Relaxed structures: Fm-3m Co2MnAl(111) on P63/mmc Ti2AlC(0001)

4 cells of Co2MnAl(111) on 7 of Ti2AlC(0001), with [1-10] along [5-4-10]; the film is strained by +1.1% and +1.1% in the plane and −1.2% along its normal. The learned potential PET-MAD placed the film on the substrate, for up to three pairs of terminations. DFT then relaxed up to 6 Å on each side of the interface, with the rest of the substrate held and the rest of the film rigid, and the same atoms of each slab alone.

The interface (30 Al, 14 C, 32 Co, 16 Mn and 28 Ti atoms), relaxed in r2SCAN+rVV10:
120
Lattice="-1.526 7.9293 0 -6.104 -5.2862 0 0 0 38.4" pbc="T T F"
Al -6.098 -3.526 6.56
Al -4.572 -0.883 6.56
Al -1.52 -0.883 6.56
Al -6.098 1.76 6.56
Al -3.046 1.76 6.56
Al -4.572 4.403 6.56
Al -1.52 4.403 6.56
Ti -6.103 -1.762 8.793
Ti -3.051 -1.763 8.793
Ti -4.577 0.881 8.793
Ti -1.525 0.881 8.793
Ti -6.103 3.524 8.793
Ti -3.051 3.524 8.793
Ti -1.525 6.167 8.793
C -4.577 -2.644 9.956
C -6.103 -0.001 9.956
C -3.051 -0.001 9.956
C -7.629 2.642 9.956
C -4.577 2.642 9.956
C -1.525 2.642 9.956
C -3.051 5.285 9.956
Ti -6.103 -3.525 11.102
Ti -4.577 -0.882 11.102
Ti -1.525 -0.882 11.102
Ti -6.103 1.762 11.102
Ti -3.051 1.762 11.102
Ti -4.577 4.405 11.102
Ti -1.525 4.405 11.102
Al -6.104 -1.762 13.351
Al -3.052 -1.762 13.351
Al -4.578 0.881 13.351
Al -1.526 0.881 13.351
Al -6.104 3.524 13.351
Al -3.052 3.524 13.351
Al -1.526 6.167 13.351
Ti -6.129 -3.511 15.615
Ti -4.587 -0.878 15.618
Ti -1.515 -0.9 15.619
Ti -6.093 1.727 15.614
Ti -3.034 1.774 15.621
Ti -4.544 4.424 15.613
Ti -1.519 4.403 15.674
C -4.588 -2.627 16.733
C -4.548 2.65 16.733
C -1.526 7.905 16.734
C -6.085 -0.017 16.787
C -3.047 -0.001 16.756
C -1.537 2.641 16.79
C -3.036 5.302 16.79
Ti -6.098 3.526 17.785
Ti -3.076 -1.735 17.93
Ti -1.529 0.837 17.929
Ti -4.53 0.895 17.928
Ti -6.106 -1.808 18.029
Ti -3.083 3.557 18.03
Ti -1.471 6.184 18.028
Co -5.269 -0.378 19.782
Co -2.236 2.142 19.779
Co -3.113 6.187 19.779
Co -6.071 3.514 19.871
Mn -1.504 4.41 20.336
Mn -3.895 -2.277 20.432
Mn -0.629 0.397 20.426
Mn -4.559 1.885 20.439
Co -3.03 -0.002 20.627
Co -6.144 -2.653 21.064
Co -6.804 1.28 21.065
Co -3.768 4.026 21.068
Al -5.325 -0.457 22.115
Al -2.284 2.221 22.115
Al -3.005 6.177 22.114
Al -6.081 3.529 22.165
Co -3.788 -2.2 22.842
Co -0.739 0.453 22.841
Co -4.562 1.765 22.846
Co -1.503 4.409 22.819
Mn -6.088 -2.637 23.641
Mn -3.031 0.002 23.629
Mn -6.848 1.318 23.642
Mn -3.787 3.971 23.642
Co -5.322 -0.444 24.477
Co -2.271 2.197 24.48
Co -6.085 3.521 24.503
Co -3.034 6.165 24.478
Al -3.796 -2.203 25.296
Al -0.744 0.441 25.296
Al -4.559 1.762 25.296
Al -1.506 4.405 25.296
Co -6.085 -2.643 26.101
Co -3.033 0 26.101
Co -6.848 1.321 26.101
Co -3.796 3.965 26.101
Mn -5.322 -0.441 26.905
Mn -2.269 2.203 26.905
Mn -6.085 3.524 26.905
Mn -3.033 6.167 26.905
Co -3.796 -2.203 27.71
Co -0.744 0.441 27.71
Co -4.559 1.762 27.71
Co -1.506 4.405 27.71
Al -6.085 -2.643 28.515
Al -3.033 0 28.515
Al -6.848 1.321 28.515
Al -3.796 3.965 28.515
Co -5.322 -0.441 29.319
Co -2.269 2.203 29.319
Co -6.085 3.524 29.319
Co -3.033 6.167 29.319
Mn -3.796 -2.203 30.124
Mn -0.744 0.441 30.124
Mn -4.559 1.762 30.124
Mn -1.506 4.405 30.124
Co -6.085 -2.643 30.929
Co -3.033 0 30.929
Co -6.848 1.321 30.929
Co -3.796 3.965 30.929
Al -5.322 -0.441 31.733
Al -2.269 2.203 31.733
Al -6.085 3.524 31.733
Al -3.033 6.167 31.733

The strained slab of Fm-3m Co2MnAl(111) alone (16 Al, 32 Co and 16 Mn atoms), relaxed in r2SCAN+rVV10:
64
Lattice="-1.526 7.9293 0 -6.104 -5.2862 0 0 0 25.6" pbc="T T F"
Co -5.33 -0.428 6.82
Co -2.278 2.215 6.82
Co -6.093 3.536 6.82
Co -3.041 6.179 6.82
Mn -3.801 -2.183 7.581
Mn -0.749 0.46 7.581
Mn -4.564 1.782 7.581
Mn -1.512 4.425 7.581
Co -6.089 -2.62 8.139
Co -3.037 0.024 8.139
Co -6.852 1.345 8.139
Co -3.8 3.988 8.139
Al -5.327 -0.419 9.178
Al -2.275 2.224 9.179
Al -6.09 3.545 9.179
Al -3.038 6.188 9.178
Co -3.801 -2.181 9.968
Co -0.749 0.462 9.968
Co -4.564 1.784 9.968
Co -1.512 4.427 9.968
Mn -6.091 -2.624 10.736
Mn -3.039 0.019 10.736
Mn -6.854 1.341 10.736
Mn -3.802 3.984 10.736
Co -5.33 -0.427 11.578
Co -2.278 2.216 11.578
Co -6.093 3.537 11.578
Co -3.041 6.181 11.578
Al -3.803 -2.186 12.398
Al -0.751 0.457 12.398
Al -4.566 1.778 12.398
Al -1.514 4.421 12.398
Co -6.092 -2.627 13.202
Co -3.04 0.016 13.202
Co -6.855 1.338 13.202
Co -3.803 3.981 13.202
Mn -5.329 -0.424 14.007
Mn -2.277 2.219 14.007
Mn -6.092 3.54 14.007
Mn -3.04 6.184 14.007
Co -3.803 -2.186 14.812
Co -0.751 0.457 14.812
Co -4.566 1.778 14.812
Co -1.514 4.421 14.812
Al -6.092 -2.627 15.616
Al -3.04 0.016 15.616
Al -6.855 1.338 15.616
Al -3.803 3.981 15.616
Co -5.329 -0.424 16.421
Co -2.277 2.219 16.421
Co -6.092 3.54 16.421
Co -3.04 6.184 16.421
Mn -3.803 -2.186 17.226
Mn -0.751 0.457 17.226
Mn -4.566 1.778 17.226
Mn -1.514 4.421 17.226
Co -6.092 -2.627 18.03
Co -3.04 0.016 18.03
Co -6.855 1.338 18.03
Co -3.803 3.981 18.03
Al -5.329 -0.424 18.835
Al -2.277 2.219 18.835
Al -6.092 3.54 18.835
Al -3.04 6.184 18.835

The interface (30 Al, 14 C, 32 Co, 16 Mn and 28 Ti atoms), relaxed in r2SCAN+rVV10:
120
Lattice="-1.526 7.9293 0 -6.104 -5.2862 0 0 0 38.4" pbc="T T F"
Ti -6.103 -3.527 6.8
Ti -4.577 -0.884 6.8
Ti -1.525 -0.884 6.8
Ti -6.103 1.76 6.8
Ti -3.051 1.76 6.8
Ti -4.577 4.403 6.8
Ti -1.525 4.403 6.8
C -4.576 -2.646 7.95
C -6.102 -0.003 7.95
C -3.05 -0.003 7.95
C -7.628 2.64 7.95
C -4.576 2.64 7.95
C -1.524 2.64 7.95
C -3.05 5.283 7.95
Ti -6.101 -1.765 9.098
Ti -3.049 -1.765 9.098
Ti -4.575 0.878 9.098
Ti -1.523 0.878 9.098
Ti -6.101 3.522 9.098
Ti -3.049 3.522 9.098
Ti -1.523 6.165 9.098
Al -6.104 -3.524 11.357
Al -4.578 -0.881 11.357
Al -1.526 -0.881 11.357
Al -6.104 1.762 11.357
Al -3.052 1.762 11.357
Al -4.578 4.405 11.357
Al -1.526 4.405 11.357
Ti -6.134 -1.766 13.624
Ti -3.037 -1.776 13.625
Ti -4.574 0.911 13.628
Ti -1.529 0.902 13.631
Ti -6.096 3.524 13.636
Ti -1.541 6.163 13.635
Ti -3.058 3.527 13.68
C -4.593 -2.656 14.732
C -6.117 0.021 14.735
C -3.038 0.002 14.73
C -0.004 0.003 14.78
C -1.544 2.642 14.826
C -4.582 2.658 14.83
C -3.048 5.284 14.828
Ti -4.582 -0.884 15.805
Ti -6.117 -3.551 15.916
Ti -1.504 -0.868 15.911
Ti -6.131 1.783 15.913
Ti -3.083 1.713 15.991
Ti -1.473 4.405 15.989
Ti -4.614 4.46 15.997
Al -5.007 -2.352 18.044
Al -3.096 -0.513 18.044
Al -5.643 0.215 18.048
Al -3.057 3.522 17.954
Al -1.492 1.654 18.528
Al -5.465 3.11 18.534
Al -2.22 5.817 18.522
Co -0.012 -0.002 19.201
Co -3.822 1.421 19.314
Co -0.862 3.918 19.309
Co -4.498 5.234 19.31
Mn -5.376 -3.161 20.294
Mn -2.224 -0.431 20.295
Mn -6.169 0.933 20.296
Mn -3.062 3.518 20.356
Co -4.586 -0.883 20.731
Co -1.547 1.757 20.996
Co -5.343 3.08 20.998
Co -2.3 5.713 20.994
Al -3.079 -2.629 21.808
Al -6.851 -1.325 21.807
Al -0.01 -0.004 21.826
Al -3.837 1.291 21.81
Co -5.352 -3.098 22.655
Co -2.292 -0.442 22.653
Co -6.122 0.881 22.655
Co -3.062 3.519 22.68
Mn -4.59 -0.891 23.396
Mn -1.538 1.752 23.456
Mn -5.352 3.071 23.457
Mn -2.303 5.716 23.457
Co -3.069 -2.658 24.257
Co -3.831 1.299 24.258
Co -0.774 3.946 24.257
Co -1.541 7.91 24.268
Al -5.354 -3.098 25.088
Al -2.302 -0.455 25.088
Al -6.117 0.866 25.088
Al -3.065 3.509 25.088
Co -4.591 -0.896 25.893
Co -1.539 1.747 25.893
Co -5.354 3.069 25.893
Co -2.302 5.712 25.893
Mn -3.828 1.307 26.698
Mn -0.776 3.95 26.698
Mn -4.591 5.271 26.698
Mn -1.539 7.915 26.698
Co -5.354 -3.098 27.503
Co -2.302 -0.455 27.503
Co -6.117 0.866 27.503
Co -3.065 3.509 27.503
Al -4.591 -0.896 28.307
Al -1.539 1.747 28.307
Al -5.354 3.069 28.307
Al -2.302 5.712 28.307
Co -3.828 1.307 29.112
Co -0.776 3.95 29.112
Co -4.591 5.271 29.112
Co -1.539 7.915 29.112
Mn -5.354 -3.098 29.917
Mn -2.302 -0.455 29.917
Mn -6.117 0.866 29.917
Mn -3.065 3.509 29.917
Co -4.591 -0.896 30.721
Co -1.539 1.747 30.721
Co -5.354 3.069 30.721
Co -2.302 5.712 30.721
Al -3.828 1.307 31.526
Al -0.776 3.95 31.526
Al -4.591 5.271 31.526
Al -1.539 7.915 31.526

The interface (30 Al, 14 C, 32 Co, 16 Mn and 28 Ti atoms), relaxed in r2SCAN+rVV10:
120
Lattice="-1.526 7.9293 0 -6.104 -5.2862 0 0 0 38.4" pbc="T T F"
Al -6.098 -3.526 6.595
Al -4.572 -0.883 6.595
Al -1.52 -0.883 6.595
Al -6.098 1.76 6.595
Al -3.046 1.76 6.595
Al -4.572 4.403 6.595
Al -1.52 4.403 6.595
Ti -6.103 -1.762 8.828
Ti -3.051 -1.763 8.828
Ti -4.577 0.881 8.828
Ti -1.525 0.881 8.828
Ti -6.103 3.524 8.828
Ti -3.051 3.524 8.828
Ti -1.525 6.167 8.828
C -4.577 -2.644 9.991
C -6.103 -0.001 9.991
C -3.051 -0.001 9.991
C -7.629 2.642 9.991
C -4.577 2.642 9.991
C -1.525 2.642 9.991
C -3.051 5.285 9.991
Ti -6.103 -3.525 11.137
Ti -4.577 -0.882 11.137
Ti -1.525 -0.882 11.137
Ti -6.103 1.762 11.137
Ti -3.051 1.762 11.137
Ti -4.577 4.405 11.137
Ti -1.525 4.405 11.137
Al -6.104 -1.762 13.386
Al -3.052 -1.762 13.386
Al -4.578 0.881 13.386
Al -1.526 0.881 13.386
Al -6.104 3.524 13.386
Al -3.052 3.524 13.386
Al -1.526 6.167 13.386
Ti -4.569 4.404 15.623
Ti -6.113 -3.529 15.656
Ti -4.595 -0.863 15.681
Ti -1.512 -0.867 15.653
Ti -6.098 1.727 15.682
Ti -3.03 1.745 15.655
Ti -1.487 4.418 15.68
C -4.589 -2.652 16.765
C -3.043 -0.004 16.818
C -7.619 2.643 16.82
C -4.553 2.625 16.767
C -1.518 2.644 16.816
C -3.038 5.308 16.765
C -6.095 -0.002 16.9
Ti -3.091 -1.789 17.9
Ti -6.049 3.493 17.898
Ti -3.037 3.576 17.894
Ti -6.092 -1.828 18.046
Ti -1.518 0.879 18.036
Ti -1.58 6.199 18.047
Ti -4.513 0.915 18.053
Mn -5.496 -3.867 20.001
Mn -2.136 -1.212 20
Mn -6.104 0.006 19.992
Mn -3.057 2.485 20.005
Co -4.521 -1.733 20.375
Co -5.388 2.249 20.376
Co -2.3 4.807 20.37
Co -1.529 0.901 20.624
Al -3.855 0.444 21.444
Al -0.752 3.137 21.442
Al -4.579 4.418 21.371
Al -1.5 7.035 21.444
Co -5.343 -3.945 22.271
Co -2.286 -1.306 22.269
Co -6.105 0.015 22.286
Co -3.052 2.656 22.272
Mn -4.57 -1.753 23.053
Mn -1.528 0.892 23.115
Mn -5.344 2.223 23.053
Mn -2.299 4.851 23.053
Co -3.826 0.449 23.874
Co -0.761 3.094 23.873
Co -4.583 4.412 23.855
Co -1.53 7.047 23.874
Al -5.341 -3.958 24.713
Al -2.295 -1.318 24.712
Al -6.108 0.006 24.718
Al -3.058 2.654 24.713
Co -4.582 -1.754 25.518
Co -1.53 0.889 25.518
Co -5.344 2.211 25.518
Co -2.292 4.854 25.518
Mn -3.818 0.449 26.323
Mn -0.767 3.092 26.323
Mn -4.582 4.413 26.323
Mn -1.53 7.056 26.323
Co -5.344 -3.957 27.128
Co -2.292 -1.313 27.128
Co -6.107 0.008 27.128
Co -3.055 2.651 27.128
Al -4.582 -1.754 27.933
Al -1.53 0.889 27.933
Al -5.344 2.211 27.933
Al -2.292 4.854 27.933
Co -3.818 0.449 28.737
Co -0.767 3.092 28.737
Co -4.582 4.413 28.737
Co -1.53 7.056 28.737
Mn -5.344 -3.957 29.542
Mn -2.292 -1.313 29.542
Mn -6.107 0.008 29.542
Mn -3.055 2.651 29.542
Co -4.582 -1.754 30.347
Co -1.53 0.889 30.347
Co -5.344 2.211 30.347
Co -2.292 4.854 30.347
Al -3.818 0.449 31.151
Al -0.767 3.092 31.151
Al -4.582 4.413 31.151
Al -1.53 7.056 31.151
Co -5.344 -3.957 31.956
Co -2.292 -1.313 31.956
Co -6.107 0.008 31.956
Co -3.055 2.651 31.956

The strained slab of Fm-3m Co2MnAl(111) alone (16 Al, 32 Co and 16 Mn atoms), relaxed in r2SCAN+rVV10:
64
Lattice="-1.526 7.9293 0 -6.104 -5.2862 0 0 0 25.6" pbc="T T F"
Mn -5.348 -3.95 6.669
Mn -2.296 -1.307 6.669
Mn -6.111 0.015 6.669
Mn -3.059 2.658 6.669
Co -4.585 -1.746 7.542
Co -1.532 0.897 7.542
Co -5.348 2.219 7.542
Co -2.296 4.862 7.542
Al -3.822 0.454 8.358
Al -0.771 3.097 8.358
Al -4.585 4.419 8.358
Al -1.534 7.062 8.358
Co -5.349 -3.952 9.101
Co -2.297 -1.309 9.101
Co -6.112 0.013 9.101
Co -3.06 2.656 9.101
Mn -4.586 -1.749 9.966
Mn -1.534 0.894 9.966
Mn -5.349 2.216 9.966
Mn -2.297 4.859 9.966
Co -3.824 0.45 10.76
Co -0.772 3.093 10.76
Co -4.587 4.415 10.76
Co -1.535 7.058 10.76
Al -5.349 -3.954 11.572
Al -2.297 -1.311 11.572
Al -6.112 0.011 11.572
Al -3.061 2.654 11.572
Co -4.586 -1.751 12.398
Co -1.534 0.892 12.398
Co -5.349 2.213 12.398
Co -2.297 4.856 12.398
Mn -3.823 0.451 13.202
Mn -0.771 3.094 13.202
Mn -4.586 4.416 13.202
Mn -1.534 7.059 13.202
Co -5.349 -3.954 14.007
Co -2.297 -1.311 14.007
Co -6.112 0.011 14.007
Co -3.06 2.654 14.007
Al -4.586 -1.751 14.812
Al -1.534 0.892 14.812
Al -5.349 2.213 14.812
Al -2.297 4.856 14.812
Co -3.823 0.451 15.616
Co -0.771 3.094 15.616
Co -4.586 4.416 15.616
Co -1.534 7.059 15.616
Mn -5.349 -3.954 16.421
Mn -2.297 -1.311 16.421
Mn -6.112 0.011 16.421
Mn -3.06 2.654 16.421
Co -4.586 -1.751 17.226
Co -1.534 0.892 17.226
Co -5.349 2.213 17.226
Co -2.297 4.856 17.226
Al -3.823 0.451 18.03
Al -0.771 3.094 18.03
Al -4.586 4.416 18.03
Al -1.534 7.059 18.03
Co -5.349 -3.954 18.835
Co -2.297 -1.311 18.835
Co -6.112 0.011 18.835
Co -3.06 2.654 18.835
